Relaxed point defects in Cu6Zn3Sn3Se4S8 (Cm)

Each is one defect in a periodic cell, named by the atoms that it adds and removes. Nearby atoms may have rearranged, and its site needn't be the most stable one. Unless it was free, the lattice is the bulk crystal's, which may come from another functional.

Ti in place of one Cu atom (Cu23S32Se16Sn12TiZn12, charge +3), loosely relaxed in r2SCAN:
96
Lattice="7.7995 -7.7428 -0.0052 7.7995 7.7428 -0.0052 3.8983 0 16.5707" pbc="T T T"
Cu 7.813 -5.908 0.004
Cu 11.705 -2.062 0.01
Cu 3.898 -2.037 0.003
Cu 7.793 1.812 0.001
Cu 11.702 2.053 0.028
Cu 7.81 5.911 0.005
Se 7.883 -3.862 1.296
Se 3.991 0.01 1.288
Se 11.786 -0.006 1.296
Se 7.881 3.864 1.293
S 11.643 -3.882 1.371
S 7.745 -0.011 1.365
S 15.553 0.001 1.362
S 11.645 3.885 1.375
Sn 5.836 -3.864 2.801
Zn 9.801 -3.87 2.832
Sn 1.945 -0.004 2.798
Zn 5.902 0.001 2.832
Sn 9.732 0 2.795
Zn 13.707 -0.004 2.827
Sn 5.831 3.866 2.8
Zn 9.801 3.873 2.832
S 9.749 -5.759 4.239
S 9.741 -1.984 4.249
S 13.65 -1.888 4.243
S 5.851 1.884 4.248
S 13.64 1.886 4.234
S 9.739 1.986 4.24
S 9.748 5.755 4.243
S 5.842 -1.879 4.254
Cu 7.794 -5.8 5.39
Cu 3.892 -1.927 5.425
Cu 7.788 -1.925 5.419
Cu 11.699 -1.923 5.411
Cu 3.901 1.943 5.411
Cu 7.799 1.935 5.42
Cu 11.689 1.938 5.399
Cu 7.803 5.798 5.413
Se 7.698 -3.878 6.844
Se 11.571 0.016 6.846
Se 15.681 0.009 6.843
Se 11.804 -3.869 6.862
Se 3.815 0.016 6.864
Se 7.88 0.005 6.885
Se 7.701 3.868 6.868
Se 11.766 3.87 6.869
Sn 9.747 -3.749 8.315
Sn 13.617 -0.122 8.305
Zn 5.838 -3.762 8.412
Sn 5.838 0.011 8.401
Sn 9.729 3.862 8.396
Zn 9.758 7.644 8.405
Zn 9.736 0.028 8.481
Zn 5.871 3.845 8.482
S 9.761 -5.847 9.846
S 13.627 1.972 9.832
S 5.843 -1.969 9.889
S 13.647 -1.995 9.88
S 9.77 -1.87 9.884
S 9.762 1.899 9.893
S 5.83 1.974 9.895
S 9.755 5.849 9.876
Cu 7.811 -1.802 11.041
Cu 11.691 -5.723 11.117
Cu 11.701 -2.043 11.081
Cu 15.597 -1.791 11.078
Cu 7.791 1.837 11.084
Ti 15.594 1.836 11.084
Cu 11.696 2.042 11.11
Cu 11.688 5.702 11.08
Se 7.88 -3.885 12.422
S 11.646 -3.865 12.45
Se 4 -0.015 12.413
S 7.745 -0.012 12.448
Se 11.779 -0.009 12.405
Se 7.876 3.905 12.394
S 11.618 3.882 12.445
S 15.548 0.007 12.507
Sn 13.63 -3.877 13.905
Zn 5.938 0.014 13.946
Sn 9.713 0.006 13.908
Zn 9.783 3.862 13.941
Zn 9.928 -3.876 14.008
Zn 13.595 -0.004 14.021
Sn 17.635 -0.005 14.003
Sn 13.517 3.867 13.97
S 9.744 -1.985 15.347
S 9.756 1.986 15.349
S 9.749 -5.741 15.394
S 5.866 -1.877 15.36
S 13.664 -1.898 15.36
S 5.857 1.889 15.355
S 13.665 1.885 15.387
S 9.752 5.734 15.381
Cu 11.695 -1.828 16.555
Cu 7.803 2.056 16.553

Cr in place of one Cu atom (CrCu23S32Se16Sn12Zn12, charge +3, atomic moments summing to 1.5 μB), loosely relaxed in r2SCAN:
96
Lattice="7.7995 -7.7428 -0.0052 7.7995 7.7428 -0.0052 3.8983 0 16.5707" pbc="T T T"
Cu 7.814 -5.921 -0.005
Cu 11.706 -2.059 -0.003
Cu 3.901 -2.045 -0.002
Cu 11.707 2.047 0.007
Cu 7.819 5.914 -0.005
Se 7.884 -3.871 1.294
Se 3.987 0.004 1.289
Se 11.785 -0.004 1.293
Se 7.886 3.869 1.294
S 11.644 -3.876 1.369
S 7.74 -0.003 1.363
S 15.553 -0.001 1.36
S 11.644 3.878 1.371
Sn 5.834 -3.867 2.801
Zn 9.799 -3.867 2.83
Sn 1.94 0 2.797
Zn 5.9 0.003 2.831
Sn 9.729 0.001 2.793
Zn 13.705 0 2.823
Sn 5.834 3.872 2.799
Zn 9.802 3.874 2.833
S 9.747 -5.753 4.244
S 9.743 -1.984 4.248
S 13.652 -1.88 4.244
S 13.645 1.884 4.241
S 9.742 1.988 4.246
S 9.745 5.759 4.247
S 5.844 -1.878 4.251
S 5.85 1.884 4.251
Cu 7.799 -5.81 5.412
Cu 3.897 -1.933 5.422
Cu 7.793 -1.934 5.423
Cu 11.7 -1.932 5.409
Cu 3.901 1.935 5.42
Cu 7.8 1.933 5.427
Cu 11.694 1.937 5.413
Cu 7.801 5.802 5.424
Se 7.704 -3.874 6.852
Se 11.8 -3.865 6.858
Se 3.812 0.006 6.865
Se 7.876 0.001 6.88
Se 11.578 0.006 6.85
Se 15.677 0.007 6.871
Se 7.704 3.873 6.869
Se 11.756 3.878 6.865
Sn 9.746 -3.801 8.347
Zn 5.837 -3.807 8.428
Sn 5.84 0.017 8.405
Sn 13.614 -0.03 8.358
Sn 9.724 3.877 8.403
Zn 9.762 7.712 8.447
Zn 13.658 -3.869 8.477
Zn 9.737 0.023 8.481
S 9.835 -5.802 9.824
S 13.579 1.994 9.814
S 5.843 -1.97 9.875
S 13.651 -1.97 9.88
S 9.757 -1.875 9.881
S 9.742 1.904 9.884
S 5.859 1.989 9.883
S 9.752 5.862 9.879
Cu 11.729 -5.707 11.098
Cu 11.697 -2.039 11.081
Cu 7.8 -1.833 11.067
Cu 15.595 -1.786 11.095
Cu 7.793 1.837 11.088
Cr 15.616 1.753 11.063
Cu 11.676 2.035 11.093
Cu 11.691 5.704 11.081
Se 7.888 -3.892 12.404
S 11.658 -3.865 12.449
Se 3.979 0 12.412
Se 11.776 0 12.409
Se 7.878 3.901 12.399
S 11.625 3.875 12.446
S 7.742 -0.012 12.451
S 15.535 -0.045 12.581
Sn 13.628 -3.869 13.907
Zn 5.917 0.005 13.937
Sn 9.714 0.002 13.906
Zn 9.797 3.873 13.94
Sn 13.574 3.853 13.919
Zn 9.873 -3.878 13.955
Zn 13.623 -0.014 14.014
Sn 17.58 -0.008 13.964
S 9.744 -1.994 15.346
S 5.869 -1.891 15.347
S 9.75 1.988 15.35
S 9.756 -5.744 15.376
S 13.653 -1.905 15.379
S 5.859 1.884 15.352
S 13.657 1.886 15.381
S 9.761 5.742 15.38
Cu 11.688 -1.831 16.56
Cu 11.688 1.82 16.562
Cu 7.801 2.051 16.559

Cr in place of one Cu atom (CrCu23S32Se16Sn12Zn12, charge +1, atomic moments summing to 3.2 μB), loosely relaxed in r2SCAN:
96
Lattice="7.7995 -7.7428 -0.0052 7.7995 7.7428 -0.0052 3.8983 0 16.5707" pbc="T T T"
Cu 7.814 -5.92 -0.004
Cu 7.802 -1.818 0.001
Cu 11.706 2.055 0.002
Cu 7.812 5.925 0.004
Se 7.882 -3.869 1.298
Se 3.984 0.009 1.296
Se 11.784 -0.005 1.291
Se 7.884 3.87 1.299
S 11.645 -3.877 1.372
S 7.745 0.004 1.375
S 15.547 0.004 1.371
S 11.645 3.881 1.372
Sn 5.834 -3.87 2.803
Zn 9.8 -3.873 2.829
Sn 1.938 0 2.803
Zn 5.899 0.001 2.832
Sn 9.735 0 2.797
Zn 13.7 -0.002 2.828
Sn 5.834 3.869 2.8
Zn 9.801 3.87 2.831
S 9.748 -5.755 4.246
S 9.743 -1.988 4.242
S 5.845 -1.88 4.247
S 13.65 -1.886 4.241
S 5.851 1.884 4.249
S 13.644 1.883 4.243
S 9.744 1.987 4.245
S 9.744 5.755 4.242
Cu 7.799 -5.806 5.412
Cu 3.896 -1.924 5.416
Cu 7.797 -1.918 5.418
Cu 11.699 -1.936 5.407
Cu 3.902 1.943 5.418
Cu 7.8 1.939 5.424
Cu 11.695 1.939 5.414
Cu 7.799 5.799 5.422
Se 7.708 -3.863 6.842
Se 11.577 -0.001 6.846
Se 11.79 -3.866 6.867
Se 3.81 0.007 6.861
Se 7.872 0.008 6.89
Se 15.67 -0.002 6.857
Se 7.702 3.869 6.878
Se 11.759 3.881 6.857
Sn 9.742 -3.795 8.346
Sn 13.613 -0.065 8.336
Zn 5.842 -3.805 8.416
Sn 5.831 0.004 8.408
Sn 9.733 3.873 8.405
Zn 9.751 7.698 8.432
Zn 13.651 -3.877 8.478
Zn 9.744 0.014 8.48
S 9.784 -5.831 9.791
S 13.615 1.978 9.76
S 5.849 -1.976 9.88
S 13.647 -1.982 9.878
S 9.759 -1.877 9.881
S 9.765 1.899 9.891
S 5.838 1.98 9.889
S 9.753 5.854 9.878
Cu 11.678 -5.709 11.082
Cu 11.697 -2.043 11.088
Cu 7.803 -1.79 11.06
Cu 15.594 -1.839 11.066
Cu 7.795 1.839 11.074
Cr 15.592 1.793 11.078
Cu 11.731 2.04 11.078
Cu 11.695 5.702 11.085
Se 3.969 -0.001 12.417
Se 11.785 -0.002 12.413
Se 7.881 3.869 12.41
S 11.639 -3.871 12.461
Se 7.895 -3.792 12.472
S 7.74 0.015 12.46
S 11.65 3.872 12.457
S 15.532 -0.106 12.562
Sn 13.626 -3.879 13.902
Zn 5.912 0.005 13.94
Sn 9.716 0.005 13.905
Zn 9.807 3.865 13.937
Sn 13.602 3.879 13.939
Zn 9.854 -3.86 13.988
Zn 13.654 -0.017 14.009
Sn 17.558 -0.009 13.964
S 9.759 -5.75 15.38
S 9.76 -1.968 15.367
S 5.856 -1.872 15.366
S 13.651 -1.912 15.375
S 5.857 1.883 15.354
S 13.657 1.89 15.375
S 9.758 1.987 15.351
S 9.767 5.736 15.373
Cu 15.607 -2.06 16.557
Cu 7.801 -2.043 16.565
Cu 11.694 1.822 16.564
Cu 7.804 2.057 16.552

Cr in place of one Cu atom (CrCu23S32Se16Sn12Zn12, charge -1, atomic moments summing to 3.2 μB), loosely relaxed in r2SCAN:
96
Lattice="7.7995 -7.7428 -0.0052 7.7995 7.7428 -0.0052 3.8983 0 16.5707" pbc="T T T"
Cu 3.94 2.065 0.002
Cu 11.664 2.057 -0.008
Se 7.931 -3.787 1.34
Se 3.985 0.002 1.3
Se 11.791 0.001 1.301
Se 7.917 3.872 1.288
S 11.615 -3.862 1.37
S 7.748 0.008 1.375
S 11.6 3.878 1.36
S 15.538 -0.078 1.451
Sn 5.824 -3.858 2.81
Zn 5.905 -0.001 2.841
Sn 9.741 -0.007 2.797
Sn 5.841 3.866 2.787
Zn 9.797 3.866 2.839
Zn 9.822 -3.872 2.868
Sn 1.959 -0.036 2.85
Zn 13.676 -0.017 2.891
S 9.749 1.976 4.247
S 9.755 -5.764 4.262
S 9.752 -1.979 4.267
S 13.646 -1.901 4.284
S 5.849 -1.848 4.286
S 5.854 1.87 4.257
S 13.65 1.865 4.273
S 9.763 5.719 4.294
Cu 7.807 -5.809 5.434
Cu 7.804 -1.927 5.436
Cu 11.696 -1.937 5.44
Cu 3.908 1.935 5.43
Cu 7.805 1.933 5.427
Cu 11.694 1.93 5.426
Cu 7.805 5.8 5.442
Cu 3.912 -1.934 5.46
Se 7.701 -3.872 6.872
Se 11.779 -3.878 6.884
Se 3.798 0.008 6.89
Se 7.887 0.004 6.896
Se 11.596 -0.001 6.88
Se 15.684 -0.002 6.888
Se 7.7 3.861 6.88
Se 11.785 3.86 6.885
Sn 9.735 -3.88 8.407
Sn 5.836 -0.003 8.415
Sn 13.631 -0.004 8.405
Sn 9.74 3.862 8.407
Zn 13.646 -3.883 8.477
Zn 9.752 -0.003 8.486
Zn 17.548 0.002 8.481
Zn 13.65 3.866 8.476
S 9.745 -5.855 9.89
S 5.845 -1.991 9.876
S 13.64 -1.994 9.864
S 9.749 -1.899 9.877
S 9.753 1.884 9.885
S 5.848 1.98 9.887
S 13.644 1.982 9.873
S 9.755 5.847 9.872
Cu 11.692 -5.707 11.084
Cu 11.693 -2.044 11.08
Cu 7.792 -1.834 11.07
Cu 15.59 -1.837 11.05
Cu 7.796 1.826 11.077
Cu 15.584 1.827 11.072
Cu 11.696 2.038 11.084
Cu 11.694 5.696 11.084
Se 7.865 -3.871 12.397
Se 3.987 -0.006 12.402
S 7.733 -0.008 12.432
Se 11.785 -0.004 12.399
S 15.485 -0.014 12.41
Se 7.907 3.875 12.386
S 11.644 -3.872 12.45
S 11.645 3.868 12.457
Zn 9.804 -3.835 13.911
Sn 13.644 -3.849 13.869
Zn 5.915 -0.022 13.902
Sn 9.71 0.002 13.892
Zn 13.7 0.002 13.922
Sn 17.48 -0.017 13.858
Zn 9.816 3.878 13.939
Sn 13.62 3.87 13.902
S 9.661 -5.733 15.29
S 5.859 -1.88 15.343
S 13.661 -1.875 15.336
S 5.956 1.886 15.281
S 13.639 1.878 15.335
S 9.772 1.996 15.35
S 9.755 -1.987 15.356
S 9.754 5.745 15.361
Cr 11.704 -5.923 16.549
Cu 15.596 -2.048 16.549
Cu 11.708 -1.783 16.523
Cu 11.707 5.929 16.531
Cu 7.798 -2.048 16.555
Cu 11.703 1.824 16.558

Cr in place of one Cu atom (CrCu23S32Se16Sn12Zn12, charge -3, atomic moments summing to 3.2 μB), loosely relaxed in r2SCAN:
96
Lattice="7.7995 -7.7428 -0.0052 7.7995 7.7428 -0.0052 3.8983 0 16.5707" pbc="T T T"
Cu 11.663 2.045 0.008
Cu 3.947 2.056 0.017
Se 7.97 -3.806 1.336
Se 4.057 -0.006 1.286
Se 11.843 -0.009 1.29
Se 7.937 3.878 1.286
S 11.566 3.878 1.349
S 11.6 -3.863 1.362
S 15.461 -0.065 1.422
S 7.685 0.002 1.357
Sn 5.821 -3.857 2.786
Sn 1.945 -0.034 2.816
Sn 9.728 -0.004 2.767
Sn 5.839 3.868 2.771
Zn 9.835 -3.876 2.892
Zn 5.903 0.002 2.863
Zn 13.668 -0.011 2.903
Zn 9.796 3.864 2.861
S 9.761 -5.735 4.295
S 9.758 -1.997 4.277
S 13.652 -1.899 4.288
S 5.857 -1.845 4.299
S 5.859 1.873 4.272
S 13.651 1.86 4.289
S 9.753 1.994 4.272
S 9.767 5.689 4.313
Cu 7.808 -5.807 5.432
Cu 7.812 -1.931 5.436
Cu 11.702 -1.939 5.438
Cu 3.915 1.935 5.432
Cu 7.807 1.933 5.427
Cu 11.699 1.93 5.427
Cu 7.809 5.795 5.444
Cu 3.917 -1.936 5.459
Se 7.699 -3.871 6.882
Se 11.787 -3.876 6.893
Se 3.786 0.005 6.886
Se 7.903 0.001 6.889
Se 11.583 -0.004 6.875
Se 15.701 -0.003 6.88
Se 7.698 3.86 6.89
Se 11.792 3.861 6.895
Sn 9.737 -3.876 8.412
Sn 5.842 0.003 8.413
Sn 13.637 -0.001 8.402
Sn 9.74 3.868 8.414
Zn 13.649 -3.875 8.479
Zn 9.751 -0.002 8.482
Zn 17.548 0.004 8.477
Zn 13.653 3.874 8.479
S 9.74 -5.862 9.884
S 5.845 -1.998 9.884
S 13.639 -2.005 9.874
S 9.744 -1.887 9.879
S 9.75 1.876 9.878
S 5.845 1.997 9.894
S 13.639 1.996 9.875
S 9.751 5.862 9.877
Cu 11.686 -5.71 11.08
Cu 11.687 -2.042 11.077
Cu 7.792 -1.842 11.074
Cu 15.589 -1.844 11.055
Cu 7.796 1.829 11.077
Cu 15.581 1.834 11.07
Cu 11.691 2.034 11.081
Cu 11.692 5.699 11.081
Se 7.891 -3.874 12.393
S 11.597 -3.876 12.43
Se 4.007 -0.004 12.399
S 7.724 -0.008 12.423
Se 11.794 -0.006 12.397
S 15.46 -0.01 12.394
Se 7.935 3.871 12.377
S 11.611 3.866 12.437
Zn 9.799 -3.839 13.916
Sn 13.633 -3.844 13.857
Zn 5.92 -0.021 13.906
Sn 9.71 0.007 13.895
Zn 13.702 0.005 13.927
Sn 17.473 -0.011 13.852
Zn 9.816 3.877 13.936
Sn 13.61 3.873 13.901
S 9.658 -5.722 15.298
S 5.967 1.865 15.288
S 13.644 1.855 15.347
S 9.756 -1.999 15.351
S 5.86 -1.854 15.361
S 13.663 -1.849 15.357
S 9.775 2.011 15.351
S 9.755 5.728 15.352
Cr 11.702 -5.921 16.523
Cu 15.606 -2.051 16.539
Cu 7.805 -2.049 16.548
Cu 11.701 -1.803 16.528
Cu 11.698 5.935 16.529
Cu 11.702 1.826 16.558

Cr in place of one Cu atom (CrCu23S32Se16Sn12Zn12, charge -2, atomic moments summing to 2.6 μB), loosely relaxed in r2SCAN:
96
Lattice="7.7995 -7.7428 -0.0052 7.7995 7.7428 -0.0052 3.8983 0 16.5707" pbc="T T T"
Cu 3.819 -1.931 0.101
Cu 3.845 1.968 0.084
S 15.429 -0.076 1.227
Se 7.872 3.844 1.25
Se 7.902 -3.892 1.271
S 11.69 -3.833 1.288
Se 11.689 0.007 1.258
S 11.642 3.873 1.304
S 7.649 -0.014 1.375
Se 3.691 0.027 1.524
Zn 9.864 -3.713 2.747
Zn 13.661 -0.047 2.717
Sn 5.814 -3.87 2.765
Zn 5.737 -0.002 2.819
Sn 9.658 0.053 2.786
Sn 5.837 3.849 2.79
Zn 9.808 3.865 2.759
Sn 1.514 0.108 3.181
S 5.859 -1.898 4.241
S 9.751 -1.9 4.218
S 13.659 -1.897 4.223
S 13.648 1.847 4.17
S 5.995 1.867 4.243
S 9.809 2.014 4.212
S 10.206 -5.31 4.299
S 9.792 5.579 4.254
Cr 8.126 -5.997 5.111
Cu 7.808 -2.021 5.419
Cu 3.925 -1.939 5.416
Cu 11.715 -1.889 5.405
Cu 11.753 1.95 5.424
Cu 7.822 5.676 5.401
Cu 7.92 1.877 5.451
Cu 4.205 2.014 5.579
Se 7.735 -3.987 6.833
Se 15.813 -0.115 6.832
Se 3.801 0.013 6.837
Se 7.945 -0.076 6.868
Se 11.568 0.023 6.853
Se 7.706 3.793 6.917
Se 11.808 3.875 6.891
Se 11.871 -3.773 6.964
Sn 9.766 -3.893 8.371
Sn 5.855 -0.011 8.376
Sn 13.677 -0.02 8.391
Sn 9.758 3.856 8.398
Zn 9.777 -0.023 8.479
Zn 13.678 3.831 8.482
Zn 9.801 7.72 8.481
Zn 13.697 -3.867 8.58
S 9.75 -5.865 9.867
S 5.864 -2.016 9.868
S 9.73 -1.922 9.871
S 9.744 1.872 9.877
S 5.844 1.96 9.919
S 13.643 2.01 9.926
S 9.767 5.831 9.887
S 13.656 -2.016 9.97
Cu 11.68 -5.7 11.093
Cu 11.667 -2.059 11.082
Cu 7.788 -1.839 11.084
Cu 15.626 -1.835 11.103
Cu 7.801 1.809 11.086
Cu 15.604 1.829 11.075
Cu 11.68 2.038 11.088
Cu 11.719 5.672 11.077
Se 7.87 -3.874 12.423
Se 3.974 -0.013 12.401
Se 11.74 -0.011 12.411
Se 7.857 3.851 12.416
S 11.588 -3.878 12.483
S 7.73 -0.015 12.464
S 15.537 0.001 12.455
S 11.605 3.858 12.476
Sn 13.589 -3.894 13.897
Zn 5.895 -0.002 13.942
Sn 9.693 -0.008 13.926
Zn 13.688 -0.011 13.915
Sn 17.515 0.004 13.891
Zn 9.767 3.836 13.943
Sn 13.599 3.873 13.894
Zn 9.764 -3.84 13.976
S 9.722 -5.751 15.337
S 5.841 -1.886 15.342
S 13.605 -1.892 15.33
S 13.606 1.87 15.327
S 9.707 5.742 15.301
S 9.675 -1.963 15.405
S 5.837 1.873 15.359
S 9.681 1.963 15.377
Cu 11.676 -5.952 16.533
Cu 15.565 -2.023 16.495
Cu 11.651 1.785 16.539
Cu 15.563 2.054 16.511
Cu 11.666 5.86 16.468
Cu 11.657 -1.832 16.555

Cr in place of one Cu atom (CrCu23S32Se16Sn12Zn12, atomic moments summing to 3.9 μB), loosely relaxed in r2SCAN:
96
Lattice="7.7995 -7.7428 -0.0052 7.7995 7.7428 -0.0052 3.8983 0 16.5707" pbc="T T T"
Cu 11.709 -2.057 -0.005
Cu 7.794 -1.82 -0.004
Cu 7.818 5.927 0.007
Se 7.882 -3.873 1.298
Se 3.987 0.011 1.296
Se 11.785 0.006 1.287
Se 7.889 3.869 1.301
S 11.649 -3.876 1.375
S 7.745 0.004 1.37
S 15.548 0.012 1.369
S 11.65 3.877 1.37
Sn 5.838 -3.869 2.805
Zn 9.801 -3.871 2.83
Sn 1.938 0.005 2.803
Zn 5.904 0.005 2.833
Sn 9.736 0.003 2.795
Zn 13.702 0.009 2.826
Sn 5.841 3.872 2.804
Zn 9.807 3.874 2.832
S 9.749 -5.752 4.249
S 9.744 -1.986 4.24
S 5.848 -1.878 4.246
S 13.654 -1.876 4.235
S 13.646 1.887 4.247
S 9.747 1.99 4.244
S 9.746 5.76 4.243
S 5.853 1.884 4.251
Cu 7.801 -5.8 5.423
Cu 3.899 -1.923 5.417
Cu 7.799 -1.928 5.425
Cu 11.702 -1.93 5.4
Cu 3.903 1.942 5.425
Cu 7.803 1.942 5.428
Cu 11.696 1.94 5.421
Cu 7.8 5.814 5.426
Se 11.578 -0.005 6.845
Se 7.717 -3.865 6.865
Se 11.809 -3.857 6.854
Se 3.807 0.004 6.863
Se 7.875 0.004 6.882
Se 15.677 0.007 6.874
Se 7.703 3.879 6.871
Se 11.76 3.885 6.857
Sn 9.76 -3.854 8.374
Zn 5.843 -3.829 8.43
Sn 5.831 0.007 8.408
Sn 13.611 -0.014 8.375
Sn 9.734 3.871 8.402
Zn 13.655 -3.872 8.476
Zn 9.745 0.004 8.479
Zn 17.554 -0.014 8.46
S 9.845 -5.839 9.818
S 13.53 1.998 9.784
S 5.848 -1.976 9.874
S 13.644 -1.978 9.868
S 9.752 -1.887 9.875
S 9.732 1.895 9.875
S 5.859 1.983 9.877
S 9.753 5.849 9.874
Cr 15.572 1.709 11.032
Cu 11.73 -5.684 11.111
Cu 11.695 -2.03 11.081
Cu 7.795 -1.822 11.072
Cu 15.594 -1.835 11.056
Cu 7.789 1.83 11.088
Cu 11.655 2.05 11.108
Cu 11.695 5.709 11.083
Se 7.872 -3.852 12.437
Se 3.978 0.006 12.417
Se 11.783 0.006 12.421
Se 7.876 3.866 12.411
S 11.647 -3.854 12.464
S 7.739 0 12.458
S 11.637 3.884 12.462
S 15.534 -0.119 12.567
Zn 9.82 -3.869 13.945
Sn 13.625 -3.869 13.904
Zn 5.912 0.003 13.939
Sn 9.713 -0.005 13.903
Sn 17.545 -0.027 13.95
Zn 9.804 3.869 13.939
Sn 13.614 3.887 13.916
Zn 13.675 -0.01 14.001
S 9.757 1.983 15.347
S 9.763 -5.75 15.356
S 9.755 -1.984 15.357
S 5.857 -1.867 15.369
S 13.65 -1.906 15.382
S 5.859 1.886 15.351
S 13.654 1.899 15.364
S 9.772 5.724 15.389
Cu 7.806 2.06 16.55
Cu 11.708 -5.919 16.553
Cu 7.803 -2.043 16.564
Cu 11.696 1.823 16.556
Cu 15.609 2.062 16.552

Cr in place of one Cu atom (CrCu23S32Se16Sn12Zn12, charge +2, atomic moments summing to 2.4 μB), loosely relaxed in r2SCAN:
96
Lattice="7.7995 -7.7428 -0.0052 7.7995 7.7428 -0.0052 3.8983 0 16.5707" pbc="T T T"
Cu 7.819 -5.918 -0.001
Cu 11.708 -2.058 -0.004
Cu 3.901 -2.043 0.004
Cu 7.783 -1.825 -0.004
Cu 7.788 1.825 -0.006
Cu 11.706 2.051 0.007
Cu 7.827 5.918 -0.003
Se 7.881 -3.869 1.303
Se 3.987 0.009 1.292
Se 11.786 -0.003 1.292
Se 7.888 3.87 1.302
S 11.646 -3.875 1.374
S 7.74 0.001 1.368
S 15.551 0 1.362
S 11.646 3.877 1.375
Sn 5.833 -3.872 2.805
Zn 9.8 -3.872 2.832
Sn 1.939 -0.002 2.8
Zn 5.901 0.001 2.832
Sn 9.731 0 2.793
Zn 13.704 -0.002 2.825
Sn 5.836 3.869 2.802
Zn 9.803 3.869 2.834
S 9.749 -5.758 4.243
S 9.744 -1.984 4.242
S 5.844 -1.88 4.245
S 13.654 -1.882 4.237
S 5.85 1.882 4.248
S 13.643 1.88 4.242
S 9.742 1.984 4.244
S 9.742 5.757 4.243
Cu 7.798 -5.808 5.407
Cu 3.896 -1.928 5.412
Cu 7.795 -1.925 5.416
Cu 11.701 -1.927 5.401
Cu 3.902 1.938 5.417
Cu 7.799 1.938 5.423
Cu 11.693 1.936 5.413
Cu 7.799 5.803 5.424
Se 7.691 -3.87 6.84
Se 11.814 -3.859 6.851
Se 3.818 0.005 6.86
Se 7.878 0.004 6.88
Se 11.577 0.002 6.851
Se 15.675 0.006 6.864
Se 7.698 3.871 6.871
Se 11.76 3.882 6.855
Sn 9.751 -3.79 8.341
Zn 5.832 -3.812 8.428
Sn 5.839 0.008 8.41
Sn 13.614 -0.031 8.357
Sn 9.722 3.878 8.41
Zn 9.765 7.718 8.432
Zn 13.658 -3.871 8.486
Zn 9.738 0.019 8.483
S 9.831 -5.798 9.802
S 13.583 1.993 9.797
S 5.846 -1.972 9.874
S 13.65 -1.961 9.875
S 9.761 -1.877 9.875
S 9.742 1.904 9.882
S 5.856 1.983 9.884
S 9.752 5.871 9.873
Cu 11.715 -5.698 11.091
Cu 11.699 -2.04 11.081
Cu 7.806 -1.832 11.069
Cu 15.594 -1.772 11.092
Cr 15.625 1.744 11.092
Cu 7.792 1.838 11.089
Cu 11.683 2.037 11.084
Cu 11.691 5.704 11.077
Se 7.89 -3.897 12.416
Se 3.979 0.002 12.405
Se 11.779 0 12.408
Se 7.878 3.906 12.397
S 11.632 3.874 12.445
S 11.65 -3.863 12.458
S 7.74 -0.015 12.452
S 15.521 -0.052 12.613
Sn 13.625 -3.87 13.906
Zn 5.914 0.004 13.936
Sn 9.709 0.001 13.906
Sn 13.579 3.847 13.918
Zn 9.801 3.868 13.936
Zn 9.864 -3.883 13.971
Zn 13.615 -0.02 14.024
Sn 17.583 -0.013 13.981
S 9.742 -1.991 15.346
S 5.873 -1.897 15.34
S 5.86 1.885 15.349
S 9.751 1.987 15.346
S 9.761 -5.75 15.384
S 13.645 -1.91 15.387
S 13.654 1.887 15.383
S 9.769 5.731 15.383
Cu 7.802 2.057 16.557

Co in place of one Cu atom (CoCu23S32Se16Sn12Zn12, charge +2, atomic moments summing to 1.9 μB), loosely relaxed in r2SCAN:
96
Lattice="7.7995 -7.7428 -0.0052 7.7995 7.7428 -0.0052 3.8983 0 16.5707" pbc="T T T"
Se 7.883 -3.863 1.289
Se 3.984 0.004 1.292
Se 11.783 -0.001 1.292
Se 7.88 3.877 1.289
S 11.643 -3.872 1.365
S 7.745 -0.002 1.365
S 15.548 -0.004 1.359
S 11.644 3.876 1.369
Sn 5.836 -3.868 2.798
Zn 9.798 -3.87 2.828
Sn 1.939 -0.004 2.798
Zn 5.9 -0.002 2.83
Sn 9.733 -0.001 2.795
Zn 13.702 -0.004 2.825
Sn 5.832 3.87 2.797
Zn 9.798 3.872 2.83
S 9.748 -5.756 4.243
S 13.646 -1.886 4.248
S 13.647 1.884 4.24
S 9.745 1.988 4.247
S 9.748 -1.986 4.252
S 5.846 -1.882 4.254
S 5.848 1.883 4.25
S 9.749 5.755 4.251
Cu 7.8 -5.805 5.42
Cu 3.9 -1.935 5.438
Cu 7.797 -1.93 5.428
Cu 11.7 -1.934 5.431
Cu 3.9 1.938 5.427
Cu 7.799 1.937 5.429
Cu 11.697 1.939 5.42
Cu 7.8 5.804 5.428
Se 7.699 -3.872 6.868
Se 11.778 -3.876 6.889
Se 3.802 0.008 6.88
Se 7.877 0.004 6.887
Se 11.596 0.01 6.872
Se 15.682 0.004 6.872
Se 7.704 3.871 6.875
Se 11.781 3.868 6.892
Sn 9.73 -3.827 8.383
Sn 5.84 0.008 8.411
Sn 13.631 -0.049 8.372
Sn 9.728 3.864 8.408
Zn 13.656 -3.878 8.479
Zn 9.743 0.01 8.483
Zn 13.655 3.904 8.471
Zn 9.75 7.702 8.467
S 9.739 -5.855 9.871
S 5.846 -1.969 9.885
S 13.647 -1.986 9.879
S 9.757 -1.883 9.881
S 9.759 1.895 9.888
S 5.841 1.981 9.888
S 13.666 1.963 9.87
S 9.755 5.84 9.882
Cu 11.686 -5.716 11.084
Cu 11.697 -2.043 11.082
Cu 7.802 -1.814 11.07
Cu 15.595 -1.827 11.081
Cu 7.794 1.835 11.082
Co 15.6 1.866 11.106
Cu 11.711 2.044 11.082
Cu 11.695 5.701 11.086
S 11.654 -3.872 12.446
Se 7.878 -3.841 12.432
Se 3.985 -0.004 12.412
Se 11.77 0.001 12.401
S 15.546 0.004 12.449
Se 7.879 3.882 12.406
S 7.741 -0.001 12.457
S 11.628 3.874 12.453
Zn 9.861 -3.88 13.949
Sn 13.627 -3.873 13.9
Zn 5.915 0.007 13.94
Sn 9.715 0.002 13.901
Zn 13.671 0.011 13.944
Sn 17.561 0.01 13.917
Zn 9.799 3.871 13.94
Sn 13.574 3.866 13.922
S 9.749 -1.991 15.339
S 5.866 -1.886 15.346
S 13.663 -1.878 15.338
S 9.754 1.987 15.349
S 9.745 5.765 15.346
S 9.756 -5.75 15.364
S 5.856 1.888 15.353
S 13.656 1.885 15.36
Cu 11.703 -1.819 16.539
Cu 11.701 5.922 16.541
Cu 11.705 -5.92 16.56
Cu 15.598 -2.053 16.555
Cu 7.803 -2.049 16.559
Cu 11.695 1.821 16.557
Cu 7.802 2.053 16.552
Cu 15.602 2.051 16.56
